Relaxed structures: Fm-3m BaF2(110) on P3221 SiO2(10-11)

4 cells of BaF2(110) on 3 of SiO2(10-11), with [1-1-2] along [2-1-1-3]; the film is strained by −3.0% and −3.8% in the plane and +3.2% along its normal. The learned potential PET-MAD placed the film on the substrate, for up to three pairs of terminations. DFT then relaxed up to 6 Å on each side of the interface, with the rest of the substrate held and the rest of the film rigid, and the same atoms of each slab alone.

The interface (36 Ba, 72 F, 108 O and 54 Si atoms), relaxed in r2SCAN+rVV10:
270
Lattice="2.437 6.8404 0 -12.185 6.8404 0 0 0 53.76" pbc="T T F"
O -8.968 6.982 7.4
O -4.094 6.982 7.4
O 0.78 6.982 7.4
O -6.568 5.485 7.546
O -1.694 5.485 7.546
O -9.005 12.325 7.546
Si -7.606 6.693 8.01
Si -2.732 6.693 8.01
Si 2.142 6.693 8.01
O -3.172 3.316 8.132
O -10.483 10.157 8.132
O -5.609 10.157 8.132
Si -6.869 4.304 8.59
Si -1.995 4.304 8.59
Si -9.306 11.144 8.59
O -11.675 7.887 8.744
O -6.801 7.887 8.744
O -1.927 7.887 8.744
Si -4.204 2.579 9.137
Si 0.67 2.579 9.137
Si -6.641 9.419 9.137
O -5.615 3.442 9.154
O -0.741 3.442 9.154
O -8.052 10.282 9.154
O -7.765 5.482 9.588
O -2.891 5.482 9.588
O -10.202 12.323 9.588
O -3.419 2.608 10.586
O -10.73 9.449 10.586
O -5.856 9.449 10.586
Si -8.576 5.924 10.979
Si -3.702 5.924 10.979
Si 1.172 5.924 10.979
O -8.772 7.538 10.958
O -3.898 7.538 10.958
O 0.976 7.538 10.958
O -5.158 5.261 11.18
O -0.284 5.261 11.18
O -7.595 12.101 11.18
Si -2.355 1.904 11.597
Si -9.666 8.745 11.597
Si -4.792 8.745 11.597
O -1.33 3.045 12.176
O -7.618 5.372 12.155
O -2.744 5.372 12.155
O -8.641 9.886 12.176
O -3.767 9.886 12.176
O -10.055 12.213 12.155
Si -6.179 4.657 12.302
Si -1.305 4.657 12.302
Si -8.616 11.497 12.302
O -10.51 8.105 12.812
O -5.636 8.105 12.812
O -0.762 8.105 12.812
O -5.636 5.041 13.771
O -0.762 5.041 13.771
O -8.073 11.881 13.771
Si -11.053 8.488 14.28
Si -6.179 8.488 14.28
Si -1.305 8.488 14.28
O -3.767 3.26 14.407
O 1.107 3.26 14.407
O -6.204 10.1 14.407
O -0.345 1.033 14.475
O -7.656 7.874 14.475
O -2.782 7.874 14.475
Si -4.701 4.455 14.952
Si 0.173 4.455 14.952
Si -7.138 11.295 14.952
O -10.093 7.877 15.429
O -5.219 7.877 15.429
O -0.345 7.877 15.429
O -8.641 5.65 15.497
O -3.767 5.65 15.497
O 1.107 5.65 15.497
Si -8.616 7.262 15.624
Si -3.742 7.262 15.624
Si 1.132 7.262 15.624
O -5.636 3.869 16.134
O -0.762 3.869 16.134
O -8.073 10.709 16.134
O -0.762 0.805 17.092
O -8.073 7.645 17.092
O -3.199 7.645 17.092
Si -6.179 4.253 17.602
Si -1.305 4.253 17.602
Si -8.616 11.093 17.602
O -6.204 5.864 17.729
O -1.33 5.864 17.729
O -8.641 12.705 17.729
O -2.782 3.638 17.797
O -10.093 10.478 17.797
O -5.219 10.478 17.797
Si -12.012 7.059 18.274
Si -7.138 7.059 18.274
Si -2.264 7.059 18.274
O -5.219 3.641 18.75
O -0.345 3.641 18.75
O -11.078 8.255 18.819
O -6.204 8.255 18.819
O -1.33 8.255 18.819
O -7.656 10.481 18.75
Si -3.742 3.026 18.945
Si -11.053 9.866 18.945
Si -6.179 9.866 18.945
O -8.073 6.474 19.455
O -3.199 6.474 19.455
O 1.675 6.474 19.455
O -3.199 3.41 20.414
O -10.51 10.25 20.414
O -5.636 10.25 20.414
Si -8.578 6.874 20.934
Si -3.744 6.86 20.93
Si 1.178 6.903 20.925
O -1.217 1.683 20.961
O -8.573 8.496 21.009
O -3.811 8.47 21.087
O -5.208 6.243 21.18
O -10.058 6.286 21.167
O -0.311 6.345 21.166
Si -2.169 2.854 21.527
Si -9.518 9.681 21.553
Si -4.719 9.69 21.619
O -6.202 4.028 22.15
O -1.257 4.067 22.057
O -7.629 6.278 22.098
O -2.765 6.259 22.057
O 2.133 6.299 22.078
O -8.618 10.886 22.123
Si -6.165 5.636 22.338
Si -1.284 5.673 22.27
Si -8.588 12.499 22.304
O -3.026 2.186 22.721
O -10.407 9.035 22.753
O -5.666 9.203 22.85
O -10.513 5.996 23.788
O -5.678 5.964 23.836
O -0.836 6.01 23.775
Si -3.711 2.58 24.114
O -2.72 8.669 24.136
Si -11.046 9.546 24.129
O -3.808 4.172 24.237
O 1.128 4.302 24.185
O -0.34 2.108 24.335
Si -6.114 9.568 24.354
O -7.569 8.909 24.629
O -6.223 11.143 24.621
Si 0.173 5.421 24.911
Si -4.777 5.25 25.023
Si -7.298 12.295 25.114
O 1.203 6.644 25.247
O -2.795 1.965 25.327
Si -3.641 8.086 25.306
Si -1.299 1.377 25.389
O -3.756 6.504 25.45
O -5.049 8.878 25.4
O -10.144 8.997 25.391
O -8.736 6.728 25.55
Si -8.687 8.32 25.582
O -5.505 4.6 26.241
O -0.529 4.878 26.212
O -8.149 11.942 26.381
F -2.817 8.481 26.642
F -0.736 1.687 26.866
F -8.397 8.666 27.138
Ba 0.806 3.598 27.99
Ba -1.812 6.345 28.169
Ba -4.213 10.216 28.209
Ba -9.301 6.26 28.351
F 0.767 6.014 28.526
F -6.908 5.858 28.65
F -6.669 10.66 28.609
F -1.613 3.914 28.662
F -3.768 7.774 28.939
F -10.304 10.791 30.429
F -0.352 2.243 30.534
F -5.363 3.949 30.486
F -0.709 7.404 30.531
F -2.952 5.665 30.628
Ba -5.41 6.648 30.551
F -8.112 7.475 30.569
F -7.969 12.622 30.634
Ba -2.91 3.123 30.665
Ba 1.761 6.58 30.742
F -5.426 9.23 30.749
Ba -7.831 9.987 30.739
Ba 0.676 3.145 32.835
F -6.605 5.794 32.833
Ba -1.831 6.579 32.84
Ba -4.166 10.028 32.834
F -4.14 2.333 32.889
F -1.782 3.95 32.861
F 0.661 5.745 32.892
Ba -9.076 6.592 32.871
F -11.568 7.403 32.912
F -4.255 7.422 32.893
F -9.061 9.193 32.923
F -6.679 10.849 32.903
F -0.515 2.347 35.127
Ba -2.988 3.169 35.126
F -5.459 3.992 35.126
F -10.263 5.767 35.127
F -2.952 5.767 35.127
Ba -5.425 6.589 35.126
Ba 1.886 6.589 35.126
F -7.896 7.412 35.126
F -0.585 7.412 35.126
F -5.389 9.188 35.127
Ba -7.862 10.009 35.126
F -10.333 10.832 35.126
F -4.17 2.347 37.374
Ba 0.668 3.169 37.373
F -1.804 3.992 37.373
F -6.607 5.767 37.374
F 0.704 5.767 37.374
Ba -9.08 6.589 37.373
Ba -1.769 6.589 37.373
F -11.552 7.412 37.373
F -4.241 7.412 37.373
F -9.044 9.188 37.374
Ba -4.206 10.009 37.373
F -6.678 10.832 37.373
F -0.515 2.347 39.62
Ba -2.988 3.169 39.619
F -5.459 3.992 39.619
F -10.263 5.767 39.62
F -2.952 5.767 39.62
Ba -5.425 6.589 39.619
Ba 1.886 6.589 39.619
F -7.896 7.412 39.619
F -0.585 7.412 39.619
F -5.389 9.188 39.62
Ba -7.862 10.009 39.619
F -10.333 10.832 39.619
F -4.161 2.352 41.885
Ba 0.668 3.167 41.859
F -1.807 3.986 41.885
F -6.598 5.772 41.885
F 0.713 5.772 41.885
Ba -9.08 6.588 41.859
Ba -1.769 6.588 41.859
F -11.555 7.406 41.885
F -4.244 7.406 41.885
F -9.035 9.193 41.885
Ba -4.206 10.008 41.859
F -6.681 10.826 41.885
F -0.499 2.353 44.119
F -5.469 3.981 44.116
F -10.247 5.773 44.119
F -2.936 5.773 44.119
F -7.906 7.402 44.116
F -0.595 7.401 44.116
F -5.373 9.193 44.119
F -10.343 10.822 44.116
Ba -2.986 3.166 44.179
Ba -5.423 6.586 44.179
Ba 1.888 6.586 44.179
Ba -7.86 10.006 44.179
Ba 0.671 3.162 46.262
F -1.73 4.03 46.345
F -6.674 5.716 46.335
F 0.637 5.716 46.335
Ba -9.077 6.583 46.262
Ba -1.766 6.583 46.262
F -11.478 7.45 46.345
F -4.167 7.45 46.345
F -9.111 9.136 46.335
F -1.8 9.136 46.335
Ba -4.203 10.003 46.262
F -6.604 10.871 46.345

The strained slab of Fm-3m BaF2(110) alone (36 Ba and 72 F atoms), relaxed in r2SCAN+rVV10:
108
Lattice="2.437 6.8404 0 -12.185 6.8404 0 0 0 32" pbc="T T F"
F -1.729 4.035 7.027
F -6.675 5.719 7.037
F 0.64 5.72 7.038
F -11.478 7.455 7.03
F -4.164 7.456 7.029
F -9.111 9.139 7.036
F -1.799 9.14 7.033
F -6.603 10.875 7.03
Ba 0.672 3.167 7.11
Ba -9.077 6.586 7.111
Ba -1.763 6.588 7.11
Ba -4.203 10.007 7.109
Ba -2.985 3.171 9.189
Ba -5.422 6.59 9.192
Ba 1.888 6.589 9.196
Ba -7.86 10.01 9.193
F -0.499 2.357 9.255
F -5.467 3.985 9.255
F -10.247 5.777 9.256
F -2.934 5.777 9.253
F -7.905 7.406 9.257
F -0.594 7.408 9.256
F -5.372 9.198 9.255
F -10.341 10.825 9.258
F -4.16 2.356 11.49
Ba 0.669 3.171 11.515
F -1.807 3.991 11.489
F -6.596 5.775 11.49
F 0.715 5.777 11.489
Ba -9.078 6.592 11.514
Ba -1.768 6.592 11.514
F -11.554 7.41 11.492
F -4.243 7.41 11.489
F -9.035 9.196 11.49
Ba -4.203 10.011 11.514
F -6.68 10.83 11.49
F -0.513 2.352 13.755
Ba -2.986 3.173 13.754
F -5.457 3.996 13.754
F -10.261 5.772 13.755
F -2.95 5.772 13.755
Ba -5.423 6.593 13.754
Ba 1.888 6.593 13.754
F -7.895 7.416 13.754
F -0.583 7.416 13.754
F -5.387 9.192 13.755
Ba -7.86 10.014 13.754
F -10.332 10.837 13.754
F -4.169 2.352 16.002
Ba 0.67 3.173 16
F -1.802 3.996 16
F -6.606 5.772 16.002
F 0.705 5.772 16.002
Ba -9.079 6.593 16
Ba -1.767 6.593 16
F -11.55 7.416 16
F -4.239 7.416 16
F -9.043 9.192 16.002
Ba -4.204 10.013 16
F -6.676 10.837 16
F -0.513 2.352 18.248
Ba -2.986 3.173 18.247
F -5.457 3.996 18.247
F -10.261 5.772 18.248
F -2.95 5.772 18.248
Ba -5.423 6.593 18.247
Ba 1.888 6.593 18.247
F -7.895 7.416 18.247
F -0.583 7.416 18.247
F -5.387 9.192 18.248
Ba -7.86 10.014 18.247
F -10.332 10.837 18.247
F -4.159 2.357 20.513
Ba 0.67 3.172 20.487
F -1.806 3.99 20.512
F -6.596 5.777 20.513
F 0.715 5.777 20.513
Ba -9.078 6.592 20.487
Ba -1.767 6.592 20.487
F -11.554 7.41 20.512
F -4.243 7.41 20.512
F -9.033 9.197 20.513
Ba -4.204 10.012 20.487
F -6.68 10.83 20.512
F -0.497 2.357 22.747
F -5.467 3.986 22.744
F -10.245 5.778 22.747
F -2.935 5.778 22.747
F -7.904 7.406 22.744
F -0.593 7.406 22.744
F -5.372 9.198 22.747
F -10.341 10.826 22.744
Ba -2.984 3.17 22.807
Ba -5.421 6.59 22.807
Ba 1.89 6.59 22.807
Ba -7.858 10.011 22.807
Ba 0.672 3.167 24.89
Ba -9.076 6.587 24.89
Ba -1.765 6.587 24.89
Ba -4.202 10.007 24.89
F -1.728 4.035 24.973
F -6.672 5.72 24.963
F 0.639 5.72 24.963
F -11.476 7.455 24.973
F -4.165 7.455 24.973
F -9.109 9.14 24.963
F -1.798 9.14 24.963
F -6.602 10.875 24.973

The interface (36 Ba, 72 F, 108 O and 54 Si atoms), relaxed in r2SCAN+rVV10:
270
Lattice="2.437 6.8404 0 -12.185 6.8404 0 0 0 56" pbc="T T F"
O -0.618 2.595 7.459
O -7.929 9.435 7.459
O -3.055 9.435 7.459
Si -1.241 3.105 8.752
Si -8.552 9.945 8.752
Si -3.678 9.945 8.752
O -6.097 4.836 8.952
O -1.223 4.836 8.952
O -8.534 11.677 8.952
O -2.802 2.795 9.14
O -10.113 9.635 9.14
O -5.239 9.635 9.14
Si -6.719 5.871 9.915
Si -1.845 5.871 9.915
Si -9.156 12.712 9.915
O -11.034 7.322 10.01
O -6.16 7.322 10.01
O -1.286 7.322 10.01
O -0.416 2.668 10.148
O -7.727 9.509 10.148
O -2.853 9.509 10.148
Si -3.779 2.146 10.201
Si -11.091 8.986 10.201
Si -6.216 8.986 10.201
O -8.015 5.514 10.757
O -3.141 5.514 10.757
O 1.733 5.514 10.757
O -3.243 2.411 11.709
O -10.554 9.251 11.709
O -5.68 9.251 11.709
Si -8.625 5.906 12.231
Si -3.751 5.906 12.231
Si 1.123 5.906 12.231
O -5.261 5.304 12.326
O -0.387 5.304 12.326
O -8.641 7.499 12.334
O -3.767 7.499 12.334
O 1.107 7.499 12.334
O -7.698 12.145 12.326
Si -2.279 1.862 12.86
Si -9.59 8.702 12.86
Si -4.716 8.702 12.86
O -7.673 5.252 13.346
O -2.799 5.252 13.346
O -10.11 12.092 13.346
O -1.33 3.045 13.405
O -8.641 9.886 13.405
O -3.767 9.886 13.405
Si -6.179 4.657 13.532
Si -1.305 4.657 13.532
Si -8.616 11.497 13.532
O -10.51 8.105 14.042
O -5.636 8.105 14.042
O -0.762 8.105 14.042
O -5.636 5.041 15
O -0.762 5.041 15
O -8.073 11.881 15
Si -11.053 8.488 15.51
Si -6.179 8.488 15.51
Si -1.305 8.488 15.51
O -3.767 3.26 15.637
O 1.107 3.26 15.637
O -6.204 10.1 15.637
O -0.345 1.033 15.705
O -7.656 7.874 15.705
O -2.782 7.874 15.705
Si -4.701 4.455 16.182
Si 0.173 4.455 16.182
Si -7.138 11.295 16.182
O -8.641 5.65 16.727
O -3.767 5.65 16.727
O 1.107 5.65 16.727
O -10.093 7.877 16.659
O -5.219 7.877 16.659
O -0.345 7.877 16.659
Si -8.616 7.262 16.854
Si -3.742 7.262 16.854
Si 1.132 7.262 16.854
O -5.636 3.869 17.364
O -0.762 3.869 17.364
O -8.073 10.709 17.364
O -0.762 0.805 18.322
O -8.073 7.645 18.322
O -3.199 7.645 18.322
Si -6.179 4.253 18.832
Si -1.305 4.253 18.832
Si -8.616 11.093 18.832
O -2.782 3.638 19.027
O -6.204 5.864 18.959
O -1.33 5.864 18.959
O -10.093 10.478 19.027
O -5.219 10.478 19.027
O -8.641 12.705 18.959
Si -12.012 7.059 19.504
Si -7.138 7.059 19.504
Si -2.264 7.059 19.504
O -5.219 3.641 19.98
O -0.345 3.641 19.98
O -11.078 8.255 20.049
O -6.204 8.255 20.049
O -1.33 8.255 20.049
O -7.656 10.481 19.98
Si -3.742 3.026 20.175
Si -11.053 9.866 20.175
Si -6.179 9.866 20.175
O -8.073 6.474 20.685
O -3.199 6.474 20.685
O 1.675 6.474 20.685
O -3.199 3.41 21.643
O -10.51 10.25 21.643
O -5.636 10.25 21.643
O -5.256 5.919 22.056
O -0.449 6.408 22.15
Si -3.916 6.777 22.072
Si 1.081 6.934 22.109
Si -8.589 6.885 22.173
O -1.313 1.677 22.301
O -8.532 8.506 22.251
O -10.138 6.446 22.472
O -4.139 8.295 22.46
Si -2.225 2.909 22.845
Si -9.495 9.7 22.782
Si -4.91 9.637 22.974
O -1.203 4.13 23.116
O -7.612 6.051 23.151
O -8.592 10.973 23.204
Si -6.144 5.438 23.335
Si -1.268 5.694 23.345
O -2.9 6.172 23.327
O -6.186 3.844 23.36
O 1.942 6.292 23.459
Si -8.596 12.526 23.585
O -10.422 9.214 23.974
O -3.083 2.54 24.131
O -5.856 9.387 24.25
O -5.309 5.965 24.614
O -0.546 6.198 24.685
Si -3.76 6.099 25.03
O -8.487 7.385 25.078
O -8.171 12.766 25.103
Si 0.984 6.081 25.197
O -0.291 2.617 25.447
O 1.462 4.596 25.358
Si -10.931 9.816 25.408
O -3.05 4.767 25.51
O -3.389 7.523 25.492
Si -3.389 3.144 25.656
O -6.019 11.477 25.81
Si -9.138 6.084 25.87
Si -5.981 9.837 25.862
O -4.934 3.018 25.959
O 1.431 7.153 26.204
Si -8.628 8.312 26.47
O -7.335 9.249 26.503
O -9.895 9.286 26.491
O -2.486 2.409 26.714
O -4.798 9.297 26.748
Si -0.943 1.899 26.835
Si -3.289 8.643 26.782
O -9.033 6.911 27.293
O -0.071 2.15 28.049
O -2.696 7.996 28.019
F -9.172 9.245 30.212
F -6.726 10.978 30.32
F -6.764 5.861 30.387
F 0.538 5.866 30.376
Ba 0.511 3.263 30.492
F -1.878 4.221 30.454
Ba -1.892 6.799 30.489
F -4.327 2.526 30.584
Ba -9.194 6.699 30.565
F -11.55 7.542 30.628
F -4.344 7.611 30.558
Ba -4.285 10.136 30.583
Ba 1.744 6.698 32.641
Ba -7.99 10.132 32.571
F -0.621 2.481 32.705
Ba -3.073 3.349 32.666
F -5.597 4.143 32.728
F -10.352 5.865 32.708
F -3.053 5.952 32.7
Ba -5.538 6.732 32.659
F -8.032 7.54 32.682
F -0.704 7.563 32.695
F -5.513 9.359 32.701
F -10.447 10.927 32.662
F -4.281 2.511 34.943
Ba 0.562 3.3 34.947
F -6.728 5.919 34.948
F 0.593 5.9 34.944
Ba -1.878 6.747 34.949
F -11.677 7.536 34.93
F -4.367 7.554 34.937
F -9.14 9.328 34.903
F -6.815 10.957 34.907
F -1.905 4.144 34.959
Ba -9.204 6.723 34.958
Ba -4.329 10.156 34.966
F -0.629 2.49 37.194
Ba -3.102 3.312 37.193
F -5.574 4.135 37.193
F -10.377 5.91 37.194
F -3.066 5.91 37.194
Ba -5.539 6.732 37.193
Ba 1.772 6.732 37.193
F -8.011 7.555 37.193
F -0.7 7.555 37.193
F -5.503 9.331 37.194
Ba -7.976 10.152 37.193
F -10.448 10.975 37.193
F -4.285 2.49 39.441
Ba 0.553 3.312 39.44
F -1.918 4.135 39.44
F -6.722 5.91 39.441
F 0.589 5.91 39.441
Ba -9.195 6.732 39.44
Ba -1.884 6.732 39.44
F -11.666 7.555 39.44
F -4.355 7.555 39.44
F -9.159 9.331 39.441
Ba -4.321 10.152 39.44
F -6.792 10.975 39.44
F -0.629 2.49 41.688
Ba -3.102 3.312 41.687
F -5.574 4.135 41.687
F -10.377 5.91 41.688
F -3.066 5.91 41.688
Ba -5.539 6.732 41.687
Ba 1.772 6.732 41.687
F -8.011 7.555 41.687
F -0.7 7.555 41.687
F -5.503 9.331 41.688
Ba -7.976 10.152 41.687
F -10.448 10.975 41.687
Ba 0.554 3.31 43.926
Ba -9.194 6.731 43.926
Ba -1.883 6.731 43.926
Ba -4.32 10.151 43.926
F -4.276 2.495 43.952
F -1.922 4.129 43.952
F -6.712 5.916 43.952
F 0.599 5.916 43.952
F -11.67 7.549 43.952
F -4.359 7.549 43.952
F -9.149 9.336 43.952
F -6.796 10.969 43.952
F -0.614 2.496 46.186
Ba -3.1 3.309 46.247
F -5.583 4.124 46.183
F -10.362 5.916 46.186
F -3.051 5.916 46.186
Ba -5.537 6.729 46.247
Ba 1.774 6.729 46.247
F -8.02 7.545 46.183
F -0.709 7.545 46.183
F -5.488 9.336 46.186
Ba -7.974 10.149 46.247
F -10.457 10.965 46.183
Ba 0.556 3.305 48.329
Ba -9.192 6.726 48.329
Ba -1.881 6.726 48.329
Ba -4.318 10.146 48.329
F -1.844 4.173 48.412
F -6.789 5.859 48.403
F 0.522 5.859 48.403
F -11.592 7.594 48.412
F -4.281 7.594 48.412
F -9.226 9.279 48.403
F -1.915 9.279 48.403
F -6.718 11.014 48.412
